Relaxed structures from a DFT study of an adlayer of cod on Si-terminated PtSi(011) (axes b < a < c)

They can include metastable forms and reference structures, such as a clean host or a free molecule. Learned potentials proposed many of the starting structures, and made any amorphous part.

A slab (C56H84Pt48Si48), relaxed in rev-vdW-DF2 with the first 48 atoms held:
236
Lattice="13.2958 0 0 -5.9615 11.8844 0 0 0 27.5" pbc="T T F"
Si 6.135 1.099 6
Si 12.101 1.52 6
Si 1.321 4.07 6
Si 7.286 4.491 6
Si -3.494 7.041 6
Si 2.472 7.462 6
Si 4.988 10.012 6
Si -2.342 10.433 6
Pt 3.877 0.831 6.859
Pt 8.06 2.352 6.859
Pt -0.938 3.802 6.859
Pt 3.245 5.323 6.859
Pt 7.544 6.773 6.859
Pt -1.569 8.294 6.859
Pt 2.729 9.744 6.859
Pt 6.912 11.265 6.859
Pt 10.164 0.376 7.21
Pt 1.167 1.826 7.21
Pt 5.35 3.347 7.21
Pt 9.648 4.797 7.21
Pt 0.535 6.318 7.21
Pt 4.834 7.768 7.21
Pt -4.279 9.289 7.21
Pt 0.019 10.739 7.21
Si 7.906 0.108 8.069
Si 10.422 2.658 8.069
Si 3.091 3.079 8.069
Si 5.607 5.629 8.069
Si -1.723 6.051 8.069
Si 0.793 8.601 8.069
Si 6.758 9.022 8.069
Si -4.021 11.572 8.069
Si 4.608 0.151 9.099
Si 7.124 2.701 9.099
Si -0.206 3.122 9.099
Si 2.31 5.672 9.099
Si 8.275 6.093 9.099
Si -2.505 8.643 9.099
Si 3.461 9.065 9.099
Si 5.977 11.615 9.099
Pt 0.567 0.984 9.958
Pt 4.866 2.433 9.958
Pt 9.049 3.955 9.958
Pt 0.051 5.405 9.958
Pt 4.234 6.926 9.958
Pt 8.533 8.376 9.958
Pt -0.58 9.897 9.958
Pt 3.719 11.347 9.958
Pt 6.942 0.45 10.242
Pt 5.802 9.384 10.177
Pt 11.198 1.966 10.277
Pt 2.122 3.426 10.262
Pt 6.364 4.949 10.269
Pt -2.685 6.411 10.322
Pt 1.518 7.903 10.331
Pt -3.249 10.864 10.264
Si 8.947 1.657 10.987
Si 7.789 10.556 11.023
Si 2.849 1.285 11.093
Si -1.958 4.278 11.15
Si 4.061 4.668 11.062
Si 6.554 7.225 11.113
Si 1.724 10.195 11.136
Si -0.726 7.575 11.261
Si -0.464 1.296 12.239
Si 5.491 1.45 12.25
Si 8.06 4.2 12.287
Si 0.638 4.656 12.328
Si 3.203 7.081 12.32
Si -1.543 10.115 12.328
Si 4.286 10.576 12.252
Si 9.145 7.49 12.366
Pt 5.662 3.744 12.781
Pt 5.205 8.387 12.773
Pt 10.534 0.956 13.02
Pt 7.843 1.901 13.001
Pt -3.972 9.839 13.012
Pt 0.599 11.31 13.032
Pt 1.5 2.439 13.077
Pt 6.647 10.87 13.081
Pt 3.537 0.367 13.209
Pt 2.954 4.863 13.184
Pt 9.982 5.356 13.185
Pt 0.79 6.899 13.206
Pt 2.531 9.184 13.245
Pt -1.238 3.456 13.283
Pt 7.011 6.26 13.312
Pt -1.871 7.903 13.538
Si 7.316 8.679 13.928
Si 1.255 0.172 13.981
Si 0.211 9.195 14.05
Si 3.777 2.675 14.098
Si 9.797 3.013 14.124
Si -1.051 5.749 14.431
Si 8.767 0.093 14.494
Si 4.998 5.219 14.498
H 4.678 9.11 14.89
C 3.614 9.195 15.156
H 12.454 1.316 15.254
C 6.894 6.587 15.499
H 8.629 7.76 15.537
H -1.186 10.633 15.465
H 7.617 4.589 15.577
H 6.585 2.098 15.743
C 7.552 7.933 15.654
C -0.646 9.689 15.676
C 3.423 10.581 15.671
H 2.404 7.524 15.769
C -1.627 8.57 15.802
C 9.301 2.607 15.935
H 5.865 6.73 15.885
H 7.114 10.904 15.91
C -0.065 1.13 16.004
C 8.552 1.277 16.006
H 0.526 3.137 15.985
C 3.929 3.071 15.991
H 2.939 3.553 16.076
H 9.549 6.355 16.094
H 4.106 7.308 16.06
C 3.297 8.058 16.124
H -3.338 9.763 16.103
H 10.917 0.12 16.218
H 8.576 3.382 16.183
H 5.96 3.694 16.189
C 4.978 4.166 16.227
C 7.577 5.456 16.245
H -1.141 7.681 16.186
H 5.431 10.351 16.292
H 2.529 10.6 16.295
H -0.292 4.489 16.396
C -0.527 5.557 16.411
H 0.922 10.819 16.376
C -5.686 11.757 16.369
H 6.575 0.547 16.534
C 7.134 1.491 16.483
C 4.606 11.018 16.545
H 3.312 1.098 16.576
H -3.528 8.093 16.64
C -2.834 8.93 16.617
H 1.171 9.104 16.55
H 1.677 2.055 16.696
C 0.61 2.272 16.659
H 11.145 3.428 16.674
H 9.502 4.774 16.712
C 0.69 6.294 16.679
C 0.441 9.898 16.712
H 9.034 0.715 16.811
C 8.966 5.718 16.778
H 0.613 7.377 16.767
H 2.754 6.012 16.945
H 6.279 9.127 16.885
H 10.994 1.719 16.953
C 3.936 1.907 16.997
C 10.423 2.656 16.975
C 7.237 8.604 16.981
H 4.918 1.441 17.069
H 1.788 4.568 17.11
H 6.967 5.165 17.099
H 8.002 9.351 17.18
H -4.122 10.681 17.277
C 1.818 5.636 17.356
H 4.822 5.993 17.407
H -2.288 5.015 17.465
H -2.036 6.741 17.477
C -4.771 11.518 17.506
H 1.848 0.49 17.642
C 4.759 4.908 17.582
C -1.528 5.781 17.569
C 3.045 8.485 17.592
H 2.595 9.475 17.566
H 7.501 3.2 17.723
H 3.725 4.734 17.842
C 7.127 2.176 17.857
H -0.808 3.237 17.919
H 2.265 7.842 18.007
C 0.123 2.68 18.056
H 6.223 7.05 18.072
C -2.589 9.23 18.142
C 4.41 11.051 18.083
H 6.103 2.267 18.21
C 9.011 6.164 18.21
C 7.053 7.752 18.246
C 0.236 10.005 18.229
H 2.717 3.143 18.29
H 3.378 11.377 18.292
C 3.376 2.275 18.411
C 9.965 2.93 18.437
H 0.828 3.448 18.403
H 9.327 3.825 18.435
H -1.886 8.465 18.504
H 5.04 11.857 18.489
C 4.117 8.613 18.615
H -3.539 9.003 18.65
H 0.029 8.999 18.619
C -2.119 10.578 18.601
H 2.705 1.471 18.739
H 1.199 10.31 18.674
H 6.972 10.545 18.657
C -0.835 10.936 18.663
H 6.618 4.643 18.801
H 9.763 5.702 18.842
C 8.205 7.021 18.834
C -5.485 11.235 18.83
C 7.939 1.531 18.931
C 5.521 4.668 18.911
C 4.677 9.8 18.874
H 5.395 0.041 19.046
H 10.85 3.193 19.034
C -1.01 5.658 19.03
C 1.93 5.766 18.95
H 6.671 8.431 19.015
H -2.862 11.28 18.974
H -0.419 4.744 19.138
C 9.213 1.859 19.18
H 2.986 5.927 19.202
H 4.36 7.75 19.244
C -0.131 1.819 19.261
H 1.673 4.789 19.393
H 7.462 0.756 19.542
H 5.363 5.591 19.506
H -4.798 10.672 19.49
C -0.021 0.528 19.595
C 4.274 2.529 19.596
C -0.232 6.788 19.626
C 1.105 6.821 19.623
H -1.902 5.503 19.661
H 5.355 9.893 19.729
C 5.127 3.537 19.807
H 8.374 7.173 19.906
H 9.749 1.343 19.982
H -0.52 2.454 20.071
H -0.789 7.577 20.142
H 1.629 7.644 20.117
H 4.179 1.797 20.406
H 12.95 0.278 20.613
H 5.667 3.535 20.762

A slab (C56H84Pt48Si48), relaxed in rev-vdW-DF2 with the first 48 atoms held:
236
Lattice="13.2958 0 0 -5.9615 11.8844 0 0 0 27.5" pbc="T T F"
Si 6.135 1.099 6
Si 12.101 1.52 6
Si 1.321 4.07 6
Si 7.286 4.491 6
Si -3.494 7.041 6
Si 2.472 7.462 6
Si 4.988 10.012 6
Si -2.342 10.433 6
Pt 3.877 0.831 6.859
Pt 8.06 2.352 6.859
Pt -0.938 3.802 6.859
Pt 3.245 5.323 6.859
Pt 7.544 6.773 6.859
Pt -1.569 8.294 6.859
Pt 2.729 9.744 6.859
Pt 6.912 11.265 6.859
Pt 10.164 0.376 7.21
Pt 1.167 1.826 7.21
Pt 5.35 3.347 7.21
Pt 9.648 4.797 7.21
Pt 0.535 6.318 7.21
Pt 4.834 7.768 7.21
Pt -4.279 9.289 7.21
Pt 0.019 10.739 7.21
Si 7.906 0.108 8.069
Si 10.422 2.658 8.069
Si 3.091 3.079 8.069
Si 5.607 5.629 8.069
Si -1.723 6.051 8.069
Si 0.793 8.601 8.069
Si 6.758 9.022 8.069
Si -4.021 11.572 8.069
Si 4.608 0.151 9.099
Si 7.124 2.701 9.099
Si -0.206 3.122 9.099
Si 2.31 5.672 9.099
Si 8.275 6.093 9.099
Si -2.505 8.643 9.099
Si 3.461 9.065 9.099
Si 5.977 11.615 9.099
Pt 0.567 0.984 9.958
Pt 4.866 2.433 9.958
Pt 9.049 3.955 9.958
Pt 0.051 5.405 9.958
Pt 4.234 6.926 9.958
Pt 8.533 8.376 9.958
Pt -0.58 9.897 9.958
Pt 3.719 11.347 9.958
Pt 6.939 0.457 10.237
Pt 5.803 9.379 10.189
Pt 11.195 1.965 10.283
Pt 2.129 3.433 10.27
Pt 6.364 4.939 10.264
Pt -2.685 6.41 10.299
Pt 1.515 7.902 10.336
Pt -3.251 10.866 10.297
Si 8.944 1.656 10.994
Si 7.79 10.542 11.036
Si 2.848 1.294 11.101
Si -1.957 4.277 11.138
Si 4.078 4.666 11.074
Si 6.542 7.22 11.128
Si 1.714 10.2 11.128
Si -0.74 7.592 11.246
Si -0.47 1.279 12.232
Si 4.285 10.552 12.246
Si 5.498 1.521 12.26
Si 8.057 4.189 12.278
Si 0.624 4.643 12.341
Si 3.18 7.072 12.312
Si 9.14 7.534 12.316
Si -1.568 10.161 12.323
Pt 5.689 3.827 12.847
Pt 5.184 8.367 12.785
Pt 10.519 0.932 13.031
Pt 7.841 1.909 13.009
Pt 0.573 11.326 13.011
Pt 1.497 2.437 13.082
Pt 9.993 5.369 13.086
Pt -4.021 9.822 13.121
Pt 6.64 10.845 13.078
Pt 3.558 0.412 13.225
Pt 2.95 4.864 13.174
Pt 0.734 6.887 13.215
Pt 2.49 9.16 13.225
Pt -1.279 3.426 13.266
Pt 7.154 6.35 13.334
Pt -1.878 7.988 13.503
Si 1.261 0.184 13.962
Si 3.791 2.748 14.129
Si 7.203 8.703 14.108
Si 0.2 9.234 14.08
Si 9.785 2.964 14.199
Si -1.167 5.766 14.351
Si 8.75 0.024 14.458
Si 5.03 5.343 14.541
H 4.596 8.956 14.919
H 12.359 0.797 15.066
H 9.004 7.197 15.158
C 3.529 9.085 15.153
H 7.564 4.689 15.421
C 7.998 6.802 15.357
H -1.085 10.73 15.546
C 3.373 10.483 15.647
C -0.624 9.741 15.728
H 6.513 2.083 15.772
H 0.718 2.805 15.813
H 2.198 7.493 15.759
C -1.698 8.696 15.751
C -0.239 0.935 15.901
H 9.173 5.133 15.896
H 6.041 7.544 15.887
C 7.09 7.901 15.894
H 6.438 0.375 16.02
C 8.458 1.185 15.978
C 9.153 2.55 16.016
H -1 2.833 15.988
C 3.879 3.205 16.019
H 2.907 3.73 16.04
C 8.123 5.435 15.998
H 3.883 7.131 15.965
H 7.384 10.759 16.022
C 3.143 7.944 16.095
H -3.311 10.057 16.051
H 5.438 10.33 16.149
H 10.81 0.071 16.23
H 8.369 3.288 16.189
H -1.311 7.77 16.156
C 6.989 1.27 16.35
H 5.932 3.825 16.346
C 4.935 4.283 16.313
C -0.928 5.551 16.34
H -3.705 8.362 16.333
H 2.482 10.524 16.279
C -0.106 2.32 16.376
H -0.761 4.474 16.372
C -2.935 9.119 16.493
C 4.579 10.923 16.485
C -5.661 11.722 16.465
H 2.839 1.462 16.566
H 1.12 9.012 16.626
C 0.318 6.214 16.652
H 0.321 7.297 16.75
H 0.923 10.745 16.75
H 8.926 0.604 16.778
H 4.53 1.292 16.88
H 1.456 4.46 16.935
H 2.368 5.952 16.949
C 0.397 9.792 16.856
C 3.71 2.01 16.967
H 10.791 3.478 17.116
H 8.214 9.271 17.144
H 10.776 1.732 17.203
C 10.123 2.616 17.206
H 10.399 5.215 17.153
C 7.313 8.671 17.204
H 6.481 9.384 17.246
C 1.435 5.5 17.281
H -2.444 6.877 17.259
C 7.597 5.374 17.419
C -2.047 5.868 17.359
H 6.678 5.963 17.403
H 4.765 6.167 17.406
H 7.289 4.342 17.627
C 4.596 5.097 17.603
C 2.976 8.322 17.592
H 2.522 9.314 17.615
H -4.068 10.951 17.564
H 3.522 5.008 17.697
C -4.821 11.722 17.683
H 1.683 0.773 17.756
C 6.778 1.517 17.86
C 0.104 2.609 17.87
H 6.766 2.603 18.026
H -0.126 3.669 17.969
H 2.227 7.652 18.03
C 4.407 10.868 18.022
H 5.776 1.184 18.126
H 1.172 2.552 18.08
C -2.786 9.236 18.052
H 3.366 11.15 18.234
C 0.068 9.633 18.344
H -2.206 8.365 18.385
C 3.401 2.364 18.455
H 2.823 3.296 18.463
H 8.577 3.405 18.485
C 8.462 5.846 18.523
H -0.312 8.618 18.5
H -3.784 9.086 18.479
H 5.006 11.681 18.452
C 9.422 2.722 18.592
C 7.264 7.987 18.589
C 4.1 8.435 18.56
H 6.309 7.449 18.656
C -2.205 10.451 18.712
C -1.619 5.62 18.837
C 4.697 9.611 18.783
C 7.724 0.915 18.851
H 2.729 1.59 18.856
H -1.177 4.618 18.914
H 9.167 5.143 18.95
C 1.434 5.484 18.877
H 1.022 9.683 18.897
C -0.895 10.614 18.897
H 7.097 10.583 18.895
C -0.63 1.926 18.992
C 8.347 7.067 19.04
C -5.567 11.473 18.998
C 5.144 4.906 19.051
C 8.894 1.463 19.199
H 1.081 4.499 19.213
H 6.132 5.366 19.172
H 2.475 5.558 19.219
H 4.331 7.583 19.204
H -2.881 11.183 19.157
H 10.119 3.193 19.3
H 7.187 8.79 19.333
H 1.473 11.861 19.333
H -2.534 5.582 19.441
C 12.836 0.702 19.503
C 4.487 2.488 19.482
H 11.972 2.569 19.539
C -0.714 6.605 19.516
H -0.531 11.466 19.473
C 0.622 6.537 19.567
H 5.406 9.689 19.61
C 5.203 3.581 19.743
H 4.492 5.555 19.673
H -4.831 11.209 19.783
H 9.517 0.961 19.946
H 8.986 7.373 19.874
H 4.676 1.601 20.096
H 1.164 7.303 20.13
H -1.207 7.416 20.063
H 12.263 0.455 20.406
H 5.934 3.528 20.558

A slab (C56H84Pt48Si48), relaxed in rev-vdW-DF2 with the first 48 atoms held:
236
Lattice="13.2958 0 0 -5.9615 11.8844 0 0 0 27.5" pbc="T T F"
Si 6.135 1.099 6
Si 12.101 1.52 6
Si 1.321 4.07 6
Si 7.286 4.491 6
Si -3.494 7.041 6
Si 2.472 7.462 6
Si 4.988 10.012 6
Si -2.342 10.433 6
Pt 3.877 0.831 6.859
Pt 8.06 2.352 6.859
Pt -0.938 3.802 6.859
Pt 3.245 5.323 6.859
Pt 7.544 6.773 6.859
Pt -1.569 8.294 6.859
Pt 2.729 9.744 6.859
Pt 6.912 11.265 6.859
Pt 10.164 0.376 7.21
Pt 1.167 1.826 7.21
Pt 5.35 3.347 7.21
Pt 9.648 4.797 7.21
Pt 0.535 6.318 7.21
Pt 4.834 7.768 7.21
Pt -4.279 9.289 7.21
Pt 0.019 10.739 7.21
Si 7.906 0.108 8.069
Si 10.422 2.658 8.069
Si 3.091 3.079 8.069
Si 5.607 5.629 8.069
Si -1.723 6.051 8.069
Si 0.793 8.601 8.069
Si 6.758 9.022 8.069
Si -4.021 11.572 8.069
Si 4.608 0.151 9.099
Si 7.124 2.701 9.099
Si -0.206 3.122 9.099
Si 2.31 5.672 9.099
Si 8.275 6.093 9.099
Si -2.505 8.643 9.099
Si 3.461 9.065 9.099
Si 5.977 11.615 9.099
Pt 0.567 0.984 9.958
Pt 4.866 2.433 9.958
Pt 9.049 3.955 9.958
Pt 0.051 5.405 9.958
Pt 4.234 6.926 9.958
Pt 8.533 8.376 9.958
Pt -0.58 9.897 9.958
Pt 3.719 11.347 9.958
Pt 6.937 0.459 10.239
Pt 5.804 9.382 10.186
Pt 11.195 1.964 10.282
Pt 2.13 3.431 10.276
Pt 6.363 4.942 10.262
Pt -2.682 6.409 10.301
Pt 1.524 7.906 10.337
Pt -3.253 10.866 10.301
Si 8.946 1.653 11
Si 7.789 10.544 11.045
Si 2.847 1.291 11.112
Si -1.946 4.272 11.139
Si 4.078 4.665 11.076
Si 6.546 7.22 11.124
Si 1.71 10.21 11.131
Si -0.729 7.584 11.23
Si -0.457 1.28 12.243
Si 5.489 1.515 12.262
Si 8.062 4.184 12.271
Si 0.655 4.627 12.337
Si 3.199 7.062 12.318
Si 9.142 7.526 12.31
Si -1.583 10.149 12.319
Si 4.276 10.563 12.251
Pt 5.699 3.825 12.839
Pt 5.193 8.375 12.774
Pt 10.52 0.938 13.034
Pt 7.83 1.9 13.013
Pt 0.561 11.328 13.018
Pt 1.517 2.429 13.096
Pt 10.014 5.343 13.073
Pt -4.023 9.819 13.12
Pt 6.636 10.864 13.092
Pt 3.55 0.406 13.245
Pt 2.985 4.856 13.199
Pt 0.764 6.873 13.198
Pt 2.491 9.155 13.205
Pt -1.245 3.418 13.272
Pt 7.158 6.338 13.33
Pt -1.884 7.919 13.47
Si 1.249 0.18 14.008
Si 0.192 9.201 14.013
Si 3.83 2.733 14.143
Si 9.784 2.986 14.144
Si 7.202 8.708 14.091
Si -1.109 5.731 14.369
Si 8.734 0.079 14.503
Si 5.076 5.34 14.55
H 4.595 9.012 14.858
H 9.018 7.303 15.06
C 3.534 9.131 15.124
H 12.431 1.322 15.231
C 8.051 6.847 15.312
H 7.772 4.726 15.449
H -1.171 10.633 15.469
C -0.659 9.669 15.646
C 3.402 10.526 15.64
C -1.664 8.566 15.708
H 2.295 7.483 15.758
H 9.371 5.28 15.865
H 6.072 7.518 15.881
C 7.11 7.905 15.873
H 7.118 10.925 15.914
C -0.069 1.154 15.964
C 8.545 1.237 16.046
H 6.582 2.094 15.957
C 9.266 2.583 15.976
H 0.456 3.183 15.95
C 3.998 3.165 16.032
C 8.304 5.518 15.988
H 3.998 7.222 16.004
H -3.388 9.757 15.979
H 10.97 0.013 16.112
H 3.011 3.66 16.094
H -1.211 7.668 16.104
C 3.208 7.993 16.095
H 5.43 10.213 16.158
H 8.546 3.353 16.254
H 6.045 3.855 16.311
C 5.029 4.278 16.306
H 2.549 10.567 16.32
C -5.669 11.787 16.339
H -0.59 4.449 16.392
C -0.783 5.525 16.37
H 0.956 10.705 16.37
C 4.644 10.919 16.449
H 6.569 0.442 16.495
H 3.331 1.193 16.547
H -3.582 8.08 16.493
C -2.886 8.924 16.495
H 1.123 8.98 16.523
C 7.136 1.379 16.588
H 1.661 2.137 16.631
C 0.584 2.313 16.612
H 11.089 3.427 16.722
C 0.449 6.228 16.672
H 0.411 7.312 16.741
C 0.43 9.804 16.691
H 9.087 0.663 16.803
H 11 1.694 16.914
C 3.942 1.987 17.015
C 10.404 2.615 16.991
H 2.511 6.01 16.951
H 4.914 1.514 17.128
H 1.616 4.521 17.073
H 8.279 9.21 17.136
C 7.34 8.672 17.178
H 6.551 9.431 17.19
H -4.083 10.737 17.218
H 10.6 5.103 17.287
C 1.587 5.582 17.341
H -2.325 6.794 17.326
C 7.821 5.447 17.424
C -1.875 5.809 17.436
H 6.843 5.934 17.418
H 4.921 6.128 17.452
C -4.728 11.573 17.458
H 1.889 0.549 17.561
H 7.627 4.391 17.633
C 4.721 5.057 17.623
C 3.007 8.415 17.573
H 2.559 9.408 17.56
H 3.647 5.003 17.744
H -0.865 3.2 17.885
C 0.094 2.695 18.017
H 2.238 7.772 18.011
C -2.618 9.225 18.012
C 4.495 10.961 17.988
C 7.105 1.851 18.062
H 7.271 2.934 18.078
C 0.222 9.911 18.209
H 3.483 11.328 18.213
H 2.748 3.279 18.273
H 0.759 3.497 18.349
C 3.328 2.358 18.399
H -1.915 8.453 18.356
H 5.16 11.747 18.379
H 6.099 1.728 18.462
C 9.95 2.818 18.465
H 9.232 3.643 18.463
C 8.621 5.993 18.548
H -3.558 9.008 18.538
C -2.123 10.556 18.499
H 6.304 7.393 18.578
C 7.219 8.001 18.567
C 4.106 8.542 18.57
H -0.01 8.91 18.594
C -0.832 10.862 18.635
H 2.591 1.601 18.691
H 1.187 10.193 18.661
H 7.046 10.617 18.655
C 4.712 9.714 18.794
C -5.403 11.296 18.806
C -1.368 5.642 18.9
C 1.648 5.705 18.934
H -2.849 11.28 18.864
C 8.068 1.239 19.029
H -0.793 4.714 18.975
C 5.305 4.787 19.039
H 9.377 5.364 19.006
H 10.812 3.162 19.054
H 6.392 4.922 19.075
C 8.349 7.18 19.083
H -0.548 11.821 19.073
C 9.323 1.671 19.206
C -0.103 1.853 19.242
H 2.693 5.88 19.222
H 4.309 7.698 19.238
H 7.034 8.801 19.292
H 1.39 4.729 19.378
H -4.702 10.727 19.444
H -2.249 5.499 19.543
C -0.555 6.738 19.522
H 7.717 0.394 19.632
C 0.068 0.576 19.591
C 4.223 2.525 19.592
H 4.943 5.644 19.649
C 0.783 6.75 19.574
H 5.386 9.8 19.65
H 9.955 1.162 19.941
C 5.016 3.565 19.852
H -1.104 7.537 20.031
H 8.905 7.532 19.958
H -0.488 2.491 20.051
H 1.286 7.566 20.102
H 4.197 1.716 20.331
H 13.085 0.321 20.621
H 5.589 3.536 20.788

A slab (C56H84Pt48Si48, net moment 0.8 μB), relaxed in rev-vdW-DF2 with the first 48 atoms held:
236
Lattice="13.2958 0 0 -5.9615 11.8844 0 0 0 27.5" pbc="T T F"
Si 6.135 1.099 6
Si 12.101 1.52 6
Si 1.321 4.07 6
Si 7.286 4.491 6
Si -3.494 7.041 6
Si 2.472 7.462 6
Si 4.988 10.012 6
Si -2.342 10.433 6
Pt 3.877 0.831 6.859
Pt 8.06 2.352 6.859
Pt -0.938 3.802 6.859
Pt 3.245 5.323 6.859
Pt 7.544 6.773 6.859
Pt -1.569 8.294 6.859
Pt 2.729 9.744 6.859
Pt 6.912 11.265 6.859
Pt 10.164 0.376 7.21
Pt 1.167 1.826 7.21
Pt 5.35 3.347 7.21
Pt 9.648 4.797 7.21
Pt 0.535 6.318 7.21
Pt 4.834 7.768 7.21
Pt -4.279 9.289 7.21
Pt 0.019 10.739 7.21
Si 7.906 0.108 8.069
Si 10.422 2.658 8.069
Si 3.091 3.079 8.069
Si 5.607 5.629 8.069
Si -1.723 6.051 8.069
Si 0.793 8.601 8.069
Si 6.758 9.022 8.069
Si -4.021 11.572 8.069
Si 4.608 0.151 9.099
Si 7.124 2.701 9.099
Si -0.206 3.122 9.099
Si 2.31 5.672 9.099
Si 8.275 6.093 9.099
Si -2.505 8.643 9.099
Si 3.461 9.065 9.099
Si 5.977 11.615 9.099
Pt 0.567 0.984 9.958
Pt 4.866 2.433 9.958
Pt 9.049 3.955 9.958
Pt 0.051 5.405 9.958
Pt 4.234 6.926 9.958
Pt 8.533 8.376 9.958
Pt -0.58 9.897 9.958
Pt 3.719 11.347 9.958
Pt 6.936 0.46 10.239
Pt 5.804 9.382 10.185
Pt 11.196 1.966 10.284
Pt 2.13 3.43 10.279
Pt 6.364 4.94 10.263
Pt -2.686 6.407 10.299
Pt 1.525 7.91 10.338
Pt -3.254 10.865 10.302
Si 8.946 1.651 11.001
Si 7.788 10.543 11.047
Si 2.847 1.29 11.113
Si -1.949 4.271 11.138
Si 4.08 4.662 11.08
Si 6.547 7.219 11.122
Si 1.709 10.213 11.131
Si -0.737 7.588 11.219
Si -0.458 1.269 12.244
Si 5.487 1.512 12.261
Si 8.063 4.176 12.273
Si 0.652 4.611 12.334
Si 3.2 7.05 12.315
Si 9.143 7.521 12.313
Si -1.588 10.147 12.32
Si 4.272 10.553 12.252
Pt 5.698 3.819 12.844
Pt 5.192 8.368 12.77
Pt 10.517 0.926 13.036
Pt 7.83 1.892 13.015
Pt 0.558 11.323 13.018
Pt 1.514 2.42 13.101
Pt 10.014 5.338 13.082
Pt -4.025 9.814 13.122
Pt 6.634 10.855 13.095
Pt 3.549 0.403 13.246
Pt 2.98 4.847 13.201
Pt 0.755 6.862 13.158
Pt 2.482 9.137 13.201
Pt -1.254 3.405 13.265
Pt 7.158 6.33 13.328
Pt -1.886 7.915 13.47
Si 1.248 0.171 14.011
Si 0.187 9.195 14.008
Si 3.825 2.728 14.147
Si 7.197 8.697 14.093
Si 9.783 2.973 14.151
Si -1.111 5.73 14.357
Si 8.731 0.064 14.502
Si 5.066 5.328 14.557
H 4.574 8.983 14.854
H 9.011 7.282 15.065
C 3.515 9.108 15.123
H 12.432 1.315 15.245
C 8.042 6.827 15.311
H 7.76 4.704 15.44
H -1.171 10.62 15.472
C -0.658 9.655 15.647
C 3.393 10.504 15.638
C -1.663 8.551 15.704
H 2.284 7.45 15.767
H 9.358 5.257 15.858
H 6.064 7.503 15.879
C 7.103 7.886 15.872
H 7.109 10.912 15.918
C -0.07 1.141 15.979
C 8.544 1.219 16.047
H 6.587 2.089 15.958
C 9.268 2.564 15.983
H 0.468 3.168 15.978
C 3.987 3.155 16.039
C 8.291 5.495 15.982
H 3.989 7.204 16.012
H -3.386 9.742 15.975
H 2.998 3.647 16.103
H -1.208 7.653 16.1
C 3.194 7.97 16.101
H 5.422 10.183 16.147
H 5.007 11.868 16.103
H 8.551 3.334 16.266
H 6.033 3.84 16.321
C 5.018 4.266 16.314
C -0.784 5.513 16.344
H 2.543 10.552 16.321
C -5.676 11.77 16.349
H -0.589 4.435 16.361
H 0.949 10.696 16.388
C 4.64 10.891 16.442
H 6.559 0.432 16.478
H 3.326 1.178 16.55
H -3.584 8.064 16.479
C -2.887 8.907 16.489
H 1.126 8.97 16.519
C 7.133 1.364 16.585
C 0.587 2.293 16.635
H 1.663 2.111 16.657
H 11.095 3.395 16.738
C 0.444 6.212 16.721
C 0.427 9.788 16.695
H 9.082 0.642 16.803
H 0.416 7.298 16.772
H 10.996 1.663 16.922
C 3.936 1.972 17.018
C 10.405 2.587 17
H 2.488 5.994 17.021
H 4.911 1.501 17.124
H 1.601 4.504 17.14
H 8.276 9.184 17.138
C 7.335 8.648 17.18
H 6.549 9.409 17.195
H -4.092 10.711 17.219
H 10.598 5.074 17.265
H -2.333 6.766 17.309
C 7.809 5.418 17.417
C 1.567 5.562 17.416
C -1.879 5.781 17.416
H 6.832 5.908 17.414
H 4.907 6.114 17.464
C -4.733 11.548 17.465
H 1.888 0.521 17.572
H 7.614 4.363 17.625
C 4.711 5.043 17.634
C 2.996 8.398 17.578
H 2.556 9.394 17.563
H 3.637 4.985 17.759
H -0.863 3.179 17.904
C 0.091 2.669 18.04
H 2.224 7.761 18.022
C -2.625 9.199 18.007
C 4.498 10.935 17.981
C 7.098 1.821 18.063
H 7.26 2.905 18.092
C 0.214 9.875 18.213
H 3.488 11.307 18.209
H 2.746 3.257 18.286
C 3.329 2.337 18.406
H 0.76 3.464 18.384
H -1.926 8.424 18.35
H 5.167 11.719 18.369
H 6.091 1.69 18.46
C 9.944 2.785 18.473
H 9.223 3.608 18.471
C 8.614 5.962 18.539
H -3.568 8.982 18.529
C -2.129 10.526 18.503
H 6.299 7.366 18.577
C 7.215 7.973 18.567
C 4.099 8.52 18.571
H -0.024 8.871 18.586
C -0.838 10.827 18.644
H 2.595 1.576 18.698
H 1.178 10.148 18.673
H 7.047 10.583 18.662
C 4.712 9.689 18.789
C -5.405 11.265 18.813
C -1.379 5.611 18.884
H -2.853 11.251 18.869
C 8.06 1.204 19.026
H -0.788 4.692 18.953
C 5.3 4.771 19.048
H 9.372 5.332 18.991
C 1.628 5.687 19
H 10.802 3.128 19.067
H 6.387 4.912 19.081
C 8.346 7.149 19.077
H -0.551 11.783 19.087
C 9.315 1.634 19.207
H 4.3 7.677 19.24
C -0.115 1.819 19.258
H 2.671 5.876 19.292
H 7.033 8.769 19.296
H 1.382 4.71 19.449
H -4.701 10.7 19.45
H -2.262 5.443 19.518
C -0.591 6.71 19.534
H 7.709 0.354 19.625
C 0.059 0.54 19.601
C 4.229 2.502 19.595
C 0.745 6.726 19.626
H 5.389 9.774 19.643
H 4.934 5.623 19.661
H 9.946 1.122 19.94
C 5.02 3.544 19.856
H 8.907 7.498 19.949
H -1.159 7.503 20.032
H -0.507 2.451 20.067
H 1.231 7.54 20.173
H 4.209 1.69 20.33
H 13.07 0.279 20.628
H 5.597 3.513 20.789
